Relaxed structures: amorphous SiO2/HfO2 with an oxide layer of 75% Al and 25% Be

Each slab has the added oxide between SiO2 below and HfO2 above. Learned potentials melted, quenched and relaxed it. DFT then relaxed only its middle, for up to 12 steps.

A slab (Al6Be2Hf24O107Si24), relaxed in r2SCAN:
163
Lattice="10.5 0 0 0 10.5 0 0 0 28" pbc="T T F"
O 2.17 0.05 5.134
O 9.89 1.242 5.094
O 4.675 0.869 5.16
O 7.197 1.579 5.337
O 4.207 8.718 5.496
O 5.341 3.475 5.615
Si 0.76 0.581 5.787
Si 3.661 10.243 5.764
Si 5.706 1.906 5.879
O 4.379 6.017 5.873
O 2.787 3.875 5.976
Si 8.631 1.666 6.087
Si 4.265 4.461 6.329
Si 4.683 7.5 6.486
O 0.191 9.733 6.494
O 0.354 4.46 6.644
O 1.183 1.843 6.712
O 8.65 3.185 6.676
O 6.298 7.531 6.748
Si 1.56 3.396 6.924
O 8.454 5.859 7.051
O 8.646 0.603 7.329
Si 9.352 4.511 7.28
O 3.704 10.429 7.389
O 5.608 1.663 7.496
Si 7.62 7.162 7.635
O 8.622 8.437 7.632
Si 9.533 9.768 7.636
O 3.813 7.754 7.842
O 4.452 4.374 7.953
Si 4.726 0.668 8.419
O 2.054 3.38 8.469
O 9.582 4.357 8.876
Si 3.237 4.358 9.021
O 2.656 5.862 9.06
O 5.631 9.983 9.106
O 7.291 6.818 9.17
Si 3.258 7.35 9.244
O 10.05 10.008 9.2
O 3.966 1.399 9.651
O 9.354 1.913 9.826
O 1.991 8.187 9.781
Si 8.925 3.434 10.057
O 4.539 7.719 10.191
O 7.341 3.368 10.439
Si 5.323 9.103 10.433
Si 9.848 0.514 10.488
O 3.738 4.157 10.554
Be 7.419 7.206 10.575
O 0.268 6.567 11.017
O 6.713 8.572 11.103
Si 1.563 7.545 11.213
O 0.683 0.977 11.302
Si 4.2 1.186 11.26
O 9.507 4.146 11.387
O 4.518 10.075 11.469
O 8.848 10.417 11.626
O 5.496 1.992 11.715
O 2.804 6.541 11.665
O 1.502 4.367 11.836
Si 3.009 4.931 11.796
Si 0.122 5.174 11.84
Si 6.761 2.972 11.924
O 7.957 6.749 12.04
O 2.978 1.631 12.194
O 1.447 8.698 12.258
Si 1.435 1.344 12.683
O 6.316 4.338 12.661
Al 7.163 8.285 12.796
O 7.756 2.17 12.925
Al 8.234 0.523 13.149
O 3.768 4.688 13.171
O 10.14 5.669 13.332
Si 8.739 6.427 13.457
O 0.881 2.602 13.58
O 5.754 7.413 13.632
O 6.939 9.818 13.68
O 1.399 0.201 13.794
Al 2.078 9.118 13.806
Hf 5.413 5.39 14
O 8.71 7.977 13.981
O 7.781 5.581 14.469
O 2.017 7.52 14.53
O 9.22 0.212 14.631
O 3.552 9.76 14.735
Al 1.47 3.279 15.023
Hf 5.423 8.954 15.032
Al 8.592 9.098 15.445
O 1.356 4.988 15.537
O 3.751 5.642 15.541
Si 2.275 6.37 15.57
O 2.998 2.644 15.705
O 5.891 4.298 15.733
O 5.46 0.245 16.093
O 7.111 8.249 16.115
Hf 7.942 4.524 16.163
Hf 3.404 0.66 16.269
O 1.367 0.188 16.361
Hf 10.013 0.988 16.352
O 0.366 2.871 16.443
O 4.645 7.839 16.436
O 8.14 2.603 16.61
O 9.944 8.847 16.597
O 8.139 0.015 16.798
O 9.668 5.446 16.777
Hf 4.129 4.024 16.865
O 1.925 7.079 17.049
Hf 6.63 1.395 17.255
Al 0.629 4.462 17.331
O 4.832 2.292 17.578
Hf 6.043 7.222 17.666
Hf 1.146 9.1 17.741
O 7.364 5.56 17.762
O 2.371 4.598 17.953
O 3.162 10.105 17.957
O 4.78 5.53 18.169
O 10.3 0.275 18.428
Hf 9.129 6.342 18.564
Hf 3.034 6.409 18.74
Hf 8.53 9.716 18.652
O 7.645 7.916 18.77
O 7.051 0.625 18.977
O 10.417 4.771 19.001
O 10.227 8.028 19.012
O 4.813 8.043 19.074
Be 3.576 9.167 19.16
O 2.301 8.194 19.254
O 3.846 2.731 20.686
O 9.098 2.724 20.682
O 3.839 6.24 20.69
O 9.091 6.234 20.683
O 3.837 9.738 20.687
O 9.088 9.735 20.68
O 1.125 2.732 20.874
O 6.374 2.733 20.874
O 1.117 6.234 20.881
O 6.366 6.235 20.884
O 1.115 9.735 20.881
O 6.365 9.733 20.882
Hf 0.003 0.984 21.166
Hf 5.253 0.984 21.169
Hf 0.008 4.48 21.165
Hf 5.257 4.482 21.171
Hf 0.002 7.985 21.167
Hf 5.251 7.986 21.175
Hf 2.59 2.732 22.268
Hf 7.842 2.729 22.265
Hf 2.588 6.234 22.272
Hf 7.841 6.232 22.268
Hf 2.586 9.735 22.271
Hf 7.838 9.733 22.267
O 3.881 0.985 22.644
O 9.131 0.979 22.64
O 3.885 4.483 22.639
O 9.136 4.479 22.633
O 3.88 7.99 22.647
O 9.132 7.984 22.638
O 1.439 0.988 22.696
O 6.691 0.986 22.695
O 1.445 4.482 22.695
O 6.697 4.48 22.695
O 1.439 7.985 22.694
O 6.692 7.983 22.698

A slab (Al6Be2Hf24O107Si24), relaxed in r2SCAN:
163
Lattice="10.5 0 0 0 10.5 0 0 0 28" pbc="T T F"
O 2.688 8.373 5.117
O 8.114 7.74 5.214
O 5.634 8.903 5.157
O 8.917 5.226 5.449
O 0.233 7.231 5.439
O 9.83 2.774 5.662
O 2.514 5.866 5.787
Si 4.132 8.754 5.819
O 1.936 1.716 5.937
O 7.098 3.295 5.866
Si 9.237 6.753 5.877
Si 1.753 7.309 5.965
Si 7.04 8.724 5.961
O 4.581 2.198 6.127
O 4.945 4.82 6.108
Si 8.638 3.799 6.163
O 7.721 10.191 6.18
O 3.812 10.216 6.427
O 10.269 0.332 6.533
Si 0.407 1.832 6.489
Si 5.612 3.394 6.531
Si 3.354 1.25 6.638
Si 3.883 5.871 6.682
O 4.424 7.41 6.707
Si 8.854 0.055 7.293
O 9.16 6.843 7.5
O 6.888 8.104 7.483
O 1.863 7.658 7.584
O 8.757 3.938 7.789
O 0.353 2.418 8.027
O 8.46 1.379 8.143
O 5.71 3.415 8.135
O 3.043 1.366 8.207
O 3.432 5.638 8.237
O 9.001 9.326 8.337
Si 8.254 7.881 8.354
Si 9.342 2.672 8.621
Si 2.546 6.866 8.862
O 4.461 10.035 9.506
Si 3.744 0.972 9.642
O 3.699 7.588 9.637
O 1.283 6.386 9.716
Si 5.338 3.526 9.758
O 8.061 7.443 9.874
O 4.916 1.987 10.067
O 9.452 2.849 10.202
O 6.624 4.099 10.509
O 4.031 4.299 10.523
Si 4.42 8.735 10.45
O 1.554 3.497 10.682
O 2.745 0.836 10.952
O 5.865 8.357 10.953
Si 0.022 3.462 11.23
Si 0.753 6.234 11.194
O 10.145 5.078 11.32
Si 7.375 7.879 11.303
Si 2.811 4.064 11.551
O 3.372 8.908 11.668
O 0.369 7.658 11.835
Al 6.838 4.89 12.04
O 8.135 9.084 12.033
O 2.075 5.636 12.107
O 7.295 6.536 12.17
Si 2.836 10.318 12.236
O 10.389 2.669 12.599
O 1.33 10.003 12.831
O 2.907 3.383 12.96
O 8.202 4.153 13.049
O 5.537 4.318 13.045
Si 0.749 8.531 13.173
O 3.927 0.16 13.368
Al 8.481 2.355 13.588
Al 8.49 9.732 13.601
O 9.231 0.809 13.743
Al 1.698 5.967 13.833
Be 0.209 2.061 14.048
O 10.384 5.778 14.048
O 1.821 7.648 13.989
O 6.768 2.136 14.08
O 9.854 8.565 14.104
Si 5.665 3.408 14.333
Si 9.163 4.69 14.305
O 7 9.675 14.549
Hf 5.444 0.467 14.572
O 4.449 2.384 14.734
Al 2.806 3.222 14.753
O 9.5 3.195 14.824
O 1.472 2.043 14.928
O 2.311 4.963 15.055
O 8.408 5.689 15.349
Al 9.599 7.161 15.298
O 5.848 4.309 15.63
O 5.246 10.291 16.367
O 0.421 7.071 16.52
O 8.576 7.911 16.53
O 0.298 0.028 16.749
O 3.038 3.357 16.718
O 5.97 7.171 16.829
O 2.795 0.099 16.863
O 0.491 3.674 16.932
Hf 6.919 5.316 16.95
O 2.936 7.174 16.959
Hf 6.903 9.066 16.976
O 7.799 0.438 17.064
Hf 1.49 1.767 17.051
Hf 1.695 5.326 17.132
O 7.833 3.432 17.166
Hf 1.672 8.898 17.215
Be 7.215 1.939 17.701
O 5.56 1.929 18.07
Hf 4.29 0.162 18.253
Hf 9.422 0.156 18.304
Hf 4.257 3.493 18.331
Hf 9.503 3.638 18.332
O 5.402 5.178 18.297
Hf 4.44 7.142 18.269
Hf 9.555 7.216 18.327
O 0.124 1.842 18.54
O 0.186 5.513 18.533
O 5.466 8.983 18.496
O 8.166 5.575 18.618
O 0.25 8.832 18.61
O 2.921 5.247 18.74
O 2.937 1.841 18.777
O 2.962 8.929 18.784
O 8.143 8.885 18.76
O 8.206 1.88 18.927
O 4.087 0.129 20.437
O 9.336 0.131 20.436
O 4.082 3.639 20.435
O 9.333 3.631 20.437
O 4.088 7.131 20.435
O 9.337 7.134 20.434
O 1.56 0.133 20.632
O 6.81 0.132 20.628
O 1.557 3.632 20.632
O 6.807 3.633 20.631
O 1.563 7.135 20.626
O 6.812 7.134 20.634
Hf 2.673 1.883 20.921
Hf 7.924 1.883 20.921
Hf 2.675 5.384 20.919
Hf 7.924 5.383 20.92
Hf 2.679 8.884 20.921
Hf 7.928 8.883 20.922
Hf 0.091 0.13 22.02
Hf 5.344 0.131 22.019
Hf 0.087 3.631 22.021
Hf 5.336 3.633 22.018
Hf 0.094 7.133 22.016
Hf 5.341 7.133 22.02
O 1.237 1.882 22.448
O 4.047 1.889 22.39
O 6.487 1.881 22.444
O 9.296 1.884 22.394
O 1.237 5.383 22.442
O 4.044 5.386 22.395
O 6.486 5.382 22.445
O 9.297 5.386 22.391
O 1.243 8.881 22.444
O 4.052 8.882 22.395
O 6.493 8.884 22.446
O 9.303 8.884 22.394

A slab (Al6Be2Hf24O107Si24), relaxed in r2SCAN:
163
Lattice="10.5 0 0 0 10.5 0 0 0 28" pbc="T T F"
O 8.064 9.692 5.015
O 6.904 7.275 5.256
O 8.141 2.042 5.456
O 1.685 6.778 5.526
O 9.667 7.594 5.53
O 1.143 9.414 5.52
O 4.306 6.373 5.652
Si 8.178 8.204 5.72
O 1.596 1.596 5.834
O 2.412 4.269 5.894
Si 8.206 0.493 6.01
Si 0.683 7.931 6.054
O 10.346 3.455 6.209
Si 2.838 5.842 6.18
Si 5.647 7.048 6.308
Si 0.858 0.258 6.402
O 9.749 0.4 6.524
Si 1.409 3.101 6.467
Si 8.802 3.103 6.533
O 8.108 4.556 6.708
O 5.395 8.51 7.038
O 6.993 0.261 7.105
O 7.948 8.412 7.341
O 6.148 6.028 7.457
O 0.767 7.976 7.684
O 2.857 6.079 7.774
Si 6.639 9.309 7.773
O 8.52 2.298 7.929
O 1.36 10.481 7.925
Si 7.375 5.182 8.025
O 1.627 2.932 8.054
Si 0.899 9.18 8.775
O 6.852 3.969 8.959
O 8.274 6.104 8.966
Si 3.358 5.724 9.333
Si 8.012 2.88 9.364
O 3.507 4.116 9.386
O 6.591 9.29 9.412
Si 2.352 2.986 9.468
O 10.057 8.904 9.625
O 2.905 1.5 9.723
O 2.126 9.355 9.867
O 4.825 6.142 10.012
O 9.05 3.879 10.195
O 7.522 1.736 10.339
O 2.276 6.419 10.334
Si 8.602 5.423 10.398
O 1.264 3.495 10.53
Si 2.133 0.343 10.57
O 0.612 0.724 10.938
O 9.598 6.487 10.988
Si 9.818 8.102 11.005
Si 6.868 9.095 11.029
Si 5.731 6.213 11.35
O 7.239 5.376 11.365
O 8.41 8.751 11.485
O 6.036 7.783 11.563
Si 1.709 6.721 11.85
O 6.463 10.459 11.823
O 2.998 0.368 11.926
Si 7.334 1.358 11.926
O 0.713 8.035 11.856
Si 1.381 3.811 12.123
O 0.973 5.37 12.368
Al 10.444 1.219 12.467
O 2.941 3.68 12.48
O 8.738 0.998 12.605
O 5.332 5.247 12.632
O 6.629 2.676 12.656
Be 6.821 4.344 12.773
O 0.419 2.818 12.918
O 3.006 6.957 12.852
Si 2.594 0.224 13.454
Al 4.026 4.398 13.539
O 0.913 0.073 13.611
O 3.392 9.462 13.958
O 7.44 4.319 14.298
O 2.926 1.488 14.399
Si 2.697 6.892 14.481
Al 6.485 2.751 14.608
O 1.149 7.126 14.586
O 4.872 3.461 14.746
O 6.245 8.812 14.816
O 6.867 1.123 14.918
O 3.381 5.415 14.87
Al 4.59 9.143 15.132
Al 0.234 10.079 15.209
O 9.637 8.728 15.311
Hf 7.712 9.952 15.39
O 9.505 0.799 15.547
Be 0.04 7.349 15.645
O 3.556 7.732 15.675
Hf 8.062 4.91 16.165
Hf 2.969 1.468 16.342
O 9.533 6.225 16.295
O 1.506 10.45 16.438
O 4.456 10.451 16.37
Hf 4.677 4.717 16.557
O 6.381 6.052 16.649
O 6.376 3.446 16.737
O 1.198 2.588 16.881
O 8.804 3.225 16.994
O 1.101 7.273 17.078
Hf 9.921 1.629 17.304
Al 2.839 7.365 17.344
O 7.03 9.996 17.289
O 3.572 3.217 17.366
O 3.687 5.931 17.739
O 9.918 10.095 17.928
Hf 10.143 6.553 18.314
O 3.176 8.819 18.271
Hf 4.843 10.187 18.328
O 3.102 0.872 18.42
O 8.294 5.207 18.383
Hf 1.453 9.943 18.536
Hf 7.193 3.045 18.565
Hf 1.936 3.205 18.643
Hf 6.741 6.557 18.612
O 8.448 7.792 18.603
O 8.445 1.449 18.805
Hf 8.189 9.84 18.861
O 0.681 4.777 18.974
O 5.809 1.348 19.068
O 0.719 1.489 19.09
O 5.885 4.729 19.112
O 5.831 8.439 19.082
O 0.512 8.249 19.233
O 1.86 3.07 20.739
O 7.116 3.066 20.748
O 1.865 6.565 20.739
O 7.116 6.56 20.744
O 1.86 10.063 20.739
O 7.11 10.069 20.746
O 4.586 3.066 20.933
O 9.836 3.07 20.944
O 4.588 6.566 20.941
O 9.837 6.569 20.936
O 4.584 10.069 20.941
O 9.83 10.066 20.931
Hf 0.446 1.316 21.219
Hf 5.701 1.318 21.231
Hf 0.451 4.82 21.225
Hf 5.703 4.815 21.227
Hf 0.45 8.319 21.221
Hf 5.699 8.317 21.227
Hf 3.113 3.065 22.323
Hf 8.364 3.067 22.334
Hf 3.113 6.565 22.327
Hf 8.366 6.566 22.329
Hf 3.11 10.066 22.326
Hf 8.364 10.065 22.328
O 1.814 1.316 22.692
O 7.067 1.32 22.707
O 9.509 1.312 22.747
O 1.815 4.821 22.702
O 4.257 4.812 22.746
O 7.067 4.816 22.706
O 1.817 8.318 22.696
O 7.069 8.316 22.698
O 9.511 8.319 22.749
O 4.255 1.32 22.752
O 9.511 4.821 22.752
O 4.258 8.315 22.752

A slab (Al6Be2Hf24O107Si24), relaxed in r2SCAN:
163
Lattice="10.5 0 0 0 10.5 0 0 0 28" pbc="T T F"
O 3.106 8.949 5.042
O 0.48 10.253 5.071
O 5.95 8.423 5.193
O 4.925 0.256 5.523
O 8.492 9.428 5.63
Si 4.584 9.181 5.72
O 8.967 1.576 5.771
Si 1.683 9.349 5.765
Si 9.61 0.079 5.949
O 7.892 6.78 5.868
Si 7.364 8.308 6.037
O 0.907 7.991 6.158
O 6.48 2.259 6.286
O 8.209 4.13 6.462
O 10.202 5.732 6.581
Si 5.309 1.259 6.727
Si 8.014 2.541 6.693
Si 8.597 5.654 6.812
O 3.987 2.076 7.095
O 2.145 10.183 7.077
Si 0.682 6.831 7.237
O 4.511 8.769 7.314
O 10.131 0.107 7.507
O 2.105 6.207 7.608
O 7.072 8.589 7.621
O 5.833 0.377 7.989
Si 1.116 0.447 8.07
O 1.533 2.036 8.055
O 8.243 2.182 8.265
Si 3.064 2.583 8.293
Si 5.747 9.278 8.259
O 3.358 4.165 8.361
O 8.265 6.064 8.362
O 0.012 7.313 8.641
Si 2.675 5.5 8.928
Si 9.148 6.814 9.48
O 1.2 10.318 9.536
O 3.781 6.533 9.582
O 3.672 2.014 9.726
Si 8.611 2.193 9.831
O 5.645 8.874 9.774
O 10.089 2.995 9.975
O 1.759 4.995 10.175
O 8.187 7.892 10.24
O 8.439 0.76 10.504
O 9.545 5.698 10.62
O 7.924 3.432 10.759
Si 6.699 8.287 10.873
Si 9.409 4.124 10.96
Si 4.337 6.521 11.123
Si 1.339 10.39 11.126
Si 3.482 1.772 11.308
O 5.886 6.937 11.337
O 2.857 0.303 11.505
Si 2.511 4.562 11.562
O 4.087 4.953 11.553
O 0.365 0.971 11.792
O 2.447 2.967 11.828
O 0.963 8.959 11.78
O 6.832 9.459 11.94
Al 8.31 10.389 12.025
O 3.356 7.363 12.108
O 4.764 1.811 12.322
O 10.059 3.932 12.484
O 1.78 5.393 12.725
O 9.097 8.997 12.943
Si 0.152 8.733 13.174
O 8.746 1.046 13.322
Hf 0.057 2.069 13.389
Si 2.434 7.163 13.457
O 0.655 7.199 13.596
Al 0.282 5.191 13.702
Si 4.906 1.623 13.925
O 1.992 1.581 13.997
O 2.519 8.676 14.107
O 0.359 9.954 14.311
O 4.146 0.266 14.526
Be 2.533 2.961 14.461
O 6.291 1.2 14.618
O 4.238 3.009 14.642
O 9.319 5.438 14.595
O 3.079 6.235 14.625
O 1.147 3.796 14.679
Hf 2.229 10.351 15.101
Hf 8.903 10.488 15.117
Al 5.647 10.056 15.327
O 10.017 1.786 15.388
O 7.174 4.005 15.413
O 7.227 9.274 15.392
O 4.723 8.414 15.745
Al 5.51 3.769 15.836
Si 8.375 5.003 15.807
Al 4.12 6.738 15.85
O 5.159 5.437 16.405
O 9.618 9.032 16.466
O 1.988 1.488 16.593
Hf 0.565 3.005 16.667
O 7.903 6.241 16.796
O 9.431 4.301 16.938
O 8.248 0.512 16.984
O 2.332 9.572 17.066
O 5.444 10.439 17.127
O 5.071 2.999 17.345
O 2.257 4.071 17.355
Hf 7.628 8.907 17.422
O 3.448 6.931 17.588
Hf 4.179 8.833 17.679
O 0.668 6.925 17.878
Al 10.475 8.521 17.893
Be 3.641 3.41 18.045
O 5.954 7.768 18.194
O 0.16 1.932 18.377
Hf 5.671 5.802 18.421
Hf 1.96 0.697 18.48
Hf 9.151 5.837 18.507
Hf 2.028 5.651 18.574
O 8.918 7.838 18.568
Hf 5.411 1.353 18.652
Hf 8.727 1.221 18.754
O 3.476 2.071 18.872
O 7.153 2.278 18.955
O 0.395 9.828 19.023
O 3.955 4.77 19.073
O 7.341 5.015 19.093
O 7.39 10.073 19.115
O 0.292 4.747 19.161
O 3.803 10.094 19.16
O 2.056 0.725 20.746
O 5.557 0.725 20.749
O 9.057 0.726 20.749
O 2.058 5.977 20.755
O 5.557 5.973 20.752
O 9.06 5.977 20.752
O 2.06 3.45 20.944
O 5.559 3.446 20.946
O 9.06 3.45 20.949
O 2.06 8.698 20.947
O 5.56 8.696 20.944
O 9.058 8.698 20.946
Hf 0.309 4.565 21.237
Hf 3.81 4.564 21.234
Hf 7.31 4.562 21.234
Hf 0.308 9.813 21.23
Hf 3.811 9.811 21.229
Hf 7.31 9.813 21.232
Hf 2.059 1.975 22.332
Hf 5.559 1.974 22.335
Hf 9.059 1.975 22.335
Hf 2.058 7.227 22.34
Hf 5.559 7.226 22.336
Hf 9.058 7.226 22.336
O 0.309 0.68 22.702
O 3.809 0.679 22.7
O 7.31 0.679 22.706
O 0.308 5.931 22.71
O 3.81 5.93 22.708
O 7.309 5.93 22.705
O 0.312 3.12 22.759
O 3.809 3.121 22.759
O 7.308 3.12 22.761
O 0.308 8.373 22.759
O 3.81 8.372 22.76
O 7.307 8.371 22.76

A slab (Al6Be2Hf24O107Si24), relaxed in r2SCAN:
163
Lattice="10.5 0 0 0 10.5 0 0 0 28" pbc="T T F"
O 5.563 3.87 5.088
O 8.309 4.967 5.102
O 2.836 3.386 5.322
O 0.028 6.51 5.361
O 0.514 9.245 5.477
O 0.252 3.848 5.585
O 1.137 1.319 5.78
Si 7.028 4.199 5.79
Si 9.777 5.136 5.824
O 6.629 0.207 5.982
O 9.182 0.542 6.001
O 7.637 2.713 5.998
Si 4.324 3.213 5.964
O 4.456 1.588 6.093
Si 1.472 2.885 6.058
O 4.326 9.26 6.141
Si 0.607 7.782 6.191
Si 0.201 0.11 6.313
Si 5.103 0.162 6.534
Si 7.81 1.194 6.498
O 2.194 7.564 6.51
O 6.644 5.121 7.085
Si 3.623 8.075 7.08
O 4.559 6.758 7.294
O 4.365 4.037 7.386
O 9.522 5.233 7.411
O 10.154 7.907 7.515
O 1.792 2.909 7.65
Si 5.218 5.362 7.853
O 0.399 10.289 7.934
O 5.194 0.178 8.142
O 7.838 1.337 8.099
O 3.38 8.829 8.506
Si 10.381 8.952 8.747
Si 9.201 4.63 8.866
O 10.148 3.336 8.957
Si 1.24 3.49 9.045
O 7.769 3.905 9.127
O 1.577 5.107 9.186
Si 4.47 9.801 9.292
Si 7.574 2.29 9.381
O 5.258 5.34 9.436
O 0.902 7.913 9.553
O 9.28 9.384 9.837
O 6.076 2.035 9.92
O 9.697 5.801 9.908
Si 0.764 6.338 9.96
O 5.518 8.853 10.097
O 4.054 0.425 10.402
O 1.54 2.567 10.352
O 8.557 1.78 10.514
Si 4.867 1.762 10.904
O 3.874 3.024 10.944
Si 5.629 5.516 10.997
O 6.787 6.717 10.982
Si 6.316 8.211 11.325
O 1.441 6.344 11.418
Si 9.23 9.388 11.472
Si 2.439 2.761 11.671
O 6.247 4.199 11.7
O 4.388 6.129 11.818
O 7.609 9.133 11.829
Si 9.038 1.791 12.034
O 10.045 8.199 12.12
O 9.659 0.282 12.168
O 10.004 3.008 12.384
O 5.24 1.631 12.525
O 2.04 4.02 12.566
O 2.671 1.586 12.788
Si 1.608 5.522 12.76
O 5.632 8.225 12.828
O 7.771 1.966 13.047
O 0.094 5.589 13.465
Al 4.515 6.759 13.482
Hf 6.293 3.56 13.586
Al 9.944 7.316 13.596
Si 4.032 1.489 13.709
Al 9.737 3.981 13.806
O 2.633 6.222 13.787
Al 7.153 8.7 13.827
O 8.208 7.242 13.862
O 8.069 4.577 13.98
O 5.824 5.605 14.036
Be 7.363 5.949 14.057
Be 7.516 1.202 14.405
O 4.233 0.127 14.487
O 7.544 10.218 14.528
O 4.36 2.83 14.628
O 3.824 7.935 14.809
O 0.514 8.009 14.791
Al 2.175 7.417 15.075
O 10.394 3.172 15.167
O 6.973 2.408 15.283
O 6.31 8.153 15.32
Al 4.836 9.249 15.347
O 1.677 6.681 16.566
O 1.89 9.404 16.724
O 5.51 4.676 16.755
O 8.916 7.285 16.788
O 9.151 9.767 16.838
O 8.935 4.642 16.859
O 5.507 9.801 16.864
Hf 3.962 3.269 16.987
Hf 7.246 3.434 17.004
O 2.066 4.002 16.979
Hf 0.229 8.246 17.005
Hf 7.381 8.687 16.965
Hf 0.067 3.258 17.081
O 3.481 1.428 17.607
O 8.685 2.202 17.667
O 5.772 2.315 17.834
O 0.566 1.485 17.932
Hf 2.066 0.102 18.235
Hf 2.009 5.71 18.307
O 6.955 7.164 18.29
Hf 5.301 0.468 18.41
Hf 9.249 0.469 18.396
Hf 8.929 5.935 18.374
O 3.713 6.8 18.357
Hf 5.397 5.859 18.451
O 0.261 6.942 18.582
O 7.282 10.03 18.716
O 3.834 4.27 18.816
O 0.175 4.444 18.827
O 7.251 4.565 18.864
O 0.274 9.59 18.857
O 3.768 9.751 18.955
O 1.996 0.375 20.502
O 5.501 0.373 20.501
O 9 0.377 20.502
O 2.006 5.626 20.515
O 5.504 5.625 20.515
O 9.007 5.63 20.521
O 2.001 3.099 20.707
O 5.503 3.098 20.704
O 9.003 3.102 20.71
O 2.005 8.346 20.699
O 5.503 8.344 20.7
O 9.004 8.348 20.708
Hf 0.254 4.216 21.003
Hf 3.753 4.214 20.996
Hf 7.253 4.216 21.001
Hf 0.255 9.464 20.984
Hf 3.754 9.462 20.982
Hf 7.252 9.461 20.986
Hf 2 1.624 22.09
Hf 5.501 1.624 22.089
Hf 9 1.624 22.091
Hf 2.006 6.879 22.097
Hf 5.504 6.878 22.098
Hf 9.006 6.881 22.104
O 0.248 0.329 22.459
O 3.751 0.331 22.453
O 7.25 0.329 22.458
O 0.251 2.77 22.524
O 3.751 2.771 22.519
O 7.25 2.771 22.523
O 0.261 5.583 22.479
O 3.756 5.582 22.47
O 7.254 5.582 22.476
O 0.258 8.027 22.517
O 3.755 8.027 22.518
O 7.252 8.025 22.519

A slab (Al6Be2Hf24O107Si24), relaxed in r2SCAN:
163
Lattice="10.5 0 0 0 10.5 0 0 0 28" pbc="T T F"
O 8.124 0.929 5.096
O 7.974 6.078 5.24
O 9.106 3.44 5.296
O 7.489 8.835 5.313
O 5.513 0.102 5.409
O 0.269 1.223 5.368
Si 9.298 1.867 5.734
Si 7.098 10.354 5.758
O 2.879 0.58 5.908
O 4.642 2.486 6.001
Si 8.251 4.642 6.018
O 5.643 7.14 6.033
Si 7.268 7.373 5.993
O 6.774 4.021 6.218
O 1.047 9.253 6.173
Si 1.318 0.357 6.288
Si 4.408 0.924 6.292
O 4.247 4.987 6.255
O 2.831 7.26 6.352
Si 5.257 3.793 6.687
Si 4.265 6.544 6.675
Si 1.547 7.996 7.079
O 7.22 0.104 7.37
O 9.171 1.807 7.354
O 9.016 5.047 7.408
O 0.276 7.023 7.361
O 8.074 7.434 7.427
O 1.049 0.831 7.825
O 4.71 0.629 7.882
Si 9.333 6.546 7.982
O 5.75 8.758 8.186
O 5.366 3.629 8.3
O 4.401 6.579 8.297
Si 6.03 10.327 8.423
Si 10.263 1.562 8.507
O 2.059 8.61 8.486
O 2.837 3.448 8.859
Si 4.956 7.801 9.235
O 0.254 2.877 9.282
Si 4.364 3.577 9.522
O 9.682 0.46 9.557
O 9.327 6.506 9.589
Si 1.595 3.471 9.93
O 6.082 0.137 10.004
Si 2.308 8.772 10.047
O 3.935 8.764 10.099
O 1.278 4.996 10.284
O 5.111 2.467 10.437
O 5.93 7.188 10.357
O 4.344 4.863 10.532
O 1.398 9.965 10.635
O 1.878 7.455 10.813
Si 10.265 10.136 10.844
O 9.549 8.662 10.966
Si 5.331 1.04 11.149
Si 9.304 7.07 11.114
O 2.053 2.718 11.292
Si 1.449 6.079 11.46
O 3.869 0.903 11.879
O 7.916 6.656 11.862
Si 6.381 7.154 11.895
O 10.449 6.335 12.03
O 9.955 0.452 12.15
Si 4.128 5.005 12.127
O 6.342 0.787 12.398
O 2.667 5.632 12.434
Si 3.062 2.217 12.473
O 6.396 8.604 12.592
O 5.285 6.113 12.708
O 4.106 3.516 12.802
Be 9.075 0.769 13.262
Si 6.516 10.013 13.418
O 2.289 1.858 13.811
O 7.986 10.393 14.072
O 9.317 1.992 14.179
O 5.386 9.847 14.54
O 8.545 5.068 14.6
O 2.987 7.574 14.585
O 1.108 4.829 14.665
Hf 9.963 3.819 14.782
O 5.717 4.778 15.347
Hf 4.605 6.757 15.274
Al 2.712 1.564 15.468
O 4.549 1.687 15.514
O 6.651 7.253 15.587
Al 7.301 5.549 15.652
Hf 8.64 1.07 15.916
Al 2.513 8.669 15.861
Al 5.451 3.141 16.016
O 2.324 10.406 15.999
Al 5.227 0.083 16.113
Al 2.07 4.739 16.07
O 7.085 2.547 16.356
O 2.114 2.985 16.394
O 10.067 10.38 16.436
O 3.579 5.545 16.519
Be 7.176 8.456 16.46
O 9.834 2.992 16.589
O 4.217 8.347 16.595
O 6.972 10.116 16.603
O 1.31 8.145 17.121
O 7.824 5.125 17.306
O 1.059 5.185 17.493
O 4.678 3.245 17.622
O 4.464 0.144 17.732
O 7.876 8.139 17.768
O 8.636 1.288 18.032
Hf 0.845 10.097 17.97
Hf 0.848 3.184 18.211
Hf 7.762 3.102 18.279
O 1.546 1.374 18.402
O 5.592 6.753 18.441
Hf 4.35 5.129 18.586
Hf 4.316 8.435 18.611
Hf 1.031 6.791 18.657
Hf 7.834 10.079 18.653
Hf 7.725 6.397 18.82
Hf 4.457 1.682 18.935
O 3.064 6.723 18.947
O 6.354 1.657 19.063
O 9.644 6.683 19.116
O 9.751 9.52 19.138
O 9.569 3.679 19.152
O 2.71 3.84 19.188
O 6.29 4.356 19.227
O 2.534 9.279 19.161
O 6.061 9.266 19.272
O 0.893 0.176 20.795
O 4.393 0.183 20.792
O 7.893 0.183 20.794
O 0.897 5.426 20.799
O 4.394 5.434 20.796
O 7.892 5.435 20.799
O 0.895 2.9 20.989
O 4.394 2.908 20.992
O 7.897 2.909 20.987
O 0.893 8.15 20.98
O 4.394 8.156 20.994
O 7.893 8.157 20.992
Hf 2.644 4.021 21.282
Hf 6.145 4.025 21.277
Hf 9.647 4.023 21.28
Hf 2.642 9.27 21.273
Hf 6.143 9.273 21.279
Hf 9.644 9.272 21.274
Hf 0.893 1.432 22.38
Hf 4.393 1.435 22.378
Hf 7.894 1.439 22.376
Hf 0.894 6.687 22.378
Hf 4.393 6.685 22.383
Hf 7.893 6.688 22.383
O 2.642 0.14 22.745
O 6.141 0.145 22.748
O 9.643 0.142 22.747
O 2.642 2.582 22.81
O 6.146 2.585 22.802
O 9.644 2.584 22.807
O 2.646 5.393 22.753
O 6.142 5.394 22.751
O 9.644 5.394 22.752
O 2.639 7.835 22.804
O 6.144 7.836 22.811
O 9.647 7.837 22.803
